Relaxed point defects in W2Ag3LiO8 (Pnnm)

Each is one defect in a periodic cell, named by the atoms that it adds and removes. Nearby atoms may have rearranged, and its site needn't be the most stable one. Unless it was free, the lattice is the bulk crystal's, which may come from another functional.

One O vacancy (Ag24Li8O63W16), relaxed in r2SCAN+U:
111
Lattice="0 -11.8716 0 -10.285 5.9358 0 10.285 -11.8716 -11.7671" pbc="T T T"
W 7.573 -14.955 -11.757
O 9.487 -13.97 -11.753
O 0.911 -10 -11.762
W 7.43 -20.754 -11.699
O 9.334 -19.899 -11.691
Ag 5.056 -17.897 -11.659
Ag 10.199 -17.895 -11.722
W 2.84 -9.181 -11.702
O 4.149 -19.843 -11.614
Ag 5.157 -12.114 -11.438
O 4.175 -14.14 -11.288
O 8.634 -21.934 -10.508
Ag 2.657 -17.391 -10.35
O 8.815 -15.936 -10.408
O 1.677 -8.02 -10.421
O 6.836 -19.828 -10.285
O 1.649 -14.19 -10.323
O 6.963 -13.984 -10.338
O 3.366 -10.232 -10.349
W -0.03 -15.057 -10.031
W 0.089 -8.952 -9.986
Ag 7.803 -11.995 -9.883
Ag 2.305 -12.118 -9.804
Li 5.065 -8.809 -9.757
Li 5.252 -14.671 -9.675
Ag 7.964 -17.906 -9.643
O 0.606 -16.436 -9.098
O -0.676 -13.882 -8.881
O 0.745 -10.203 -8.898
O -0.618 -7.703 -8.936
O 5.675 -16.465 -8.731
O 4.544 -13.087 -8.697
O 5.839 -10.545 -8.722
O 4.399 -7.137 -8.746
Ag 2.696 -14.899 -7.99
Li 0.046 -6.079 -7.965
Ag -2.675 -8.851 -7.859
W 5.104 -17.782 -7.676
Ag 2.656 -8.897 -7.689
Ag -2.703 -2.966 -7.75
W 5.16 -11.784 -7.646
Li 0.126 -11.568 -7.639
O 1.789 -12.954 -7.328
O -3.569 -12.786 -7.316
O 3.553 -10.88 -7.256
O -1.732 -10.801 -7.328
O 3.528 -16.784 -7.188
O 1.703 -6.968 -7.169
O -3.554 -6.893 -7.213
O -1.682 -4.931 -7.223
O 1.099 -10.75 -5.957
Ag -0.07 -14.818 -5.941
O -1.146 -13.037 -5.894
O 4.267 -12.831 -5.867
W 2.363 -12.027 -5.889
W -2.357 -11.73 -5.902
O -4.259 -10.874 -5.883
Ag -5.113 -8.875 -5.886
O 4.284 -6.879 -5.899
W -2.337 -5.907 -5.864
O -4.268 -4.936 -5.902
Ag -5.121 -2.935 -5.897
Ag 0.076 -8.926 -5.79
O -1.175 -7.247 -5.824
W 2.341 -5.936 -5.842
O 1.16 -4.625 -5.849
O 3.514 -10.864 -4.582
O -3.533 -0.997 -4.593
O 1.737 -12.992 -4.523
O -1.746 -10.762 -4.528
O -3.621 -6.9 -4.505
O 3.612 -4.949 -4.493
O 1.763 -6.887 -4.399
O -1.745 -4.96 -4.438
Ag 2.614 -8.908 -4.094
W -5.179 -5.876 -4.101
W -5.112 -0.026 -4.116
Ag -2.559 -2.933 -4.019
Li 0.034 -11.945 -3.881
Ag -2.82 -8.878 -3.839
Li 0.005 -5.936 -3.795
Ag 2.891 -14.82 -3.738
O -4.466 -4.585 -3.111
O -5.756 -1.298 -3.052
O -4.404 -10.677 -3.029
O -5.885 -7.048 -2.973
O 0.631 -10.126 -2.948
O 0.72 -4.293 -2.845
O -0.591 -1.747 -2.8
O -0.609 -7.558 -2.718
Ag -2.482 -5.983 -2.051
Li -5.047 -2.962 -2.138
Ag -7.834 -0.151 -1.979
W -0.095 -8.998 -1.794
W 0.085 -3.035 -1.767
Ag -2.505 -0.09 -1.793
Li -5.023 -9.38 -1.685
O -6.803 -3.92 -1.599
O -1.695 -9.896 -1.477
Ag -7.627 -6.032 -1.508
O -1.493 -4.035 -1.355
O -6.846 1.748 -1.365
O -3.455 -7.894 -1.309
O -3.384 -2.076 -1.342
O -8.581 3.818 -1.336
O -8.743 -2.049 -1.214
O -9.56 -4.024 -0.152
W -7.523 -3.135 -0.171
Ag -0.011 -0.109 -0.067
O -4.059 1.653 -0.052
O -3.817 -4.455 0
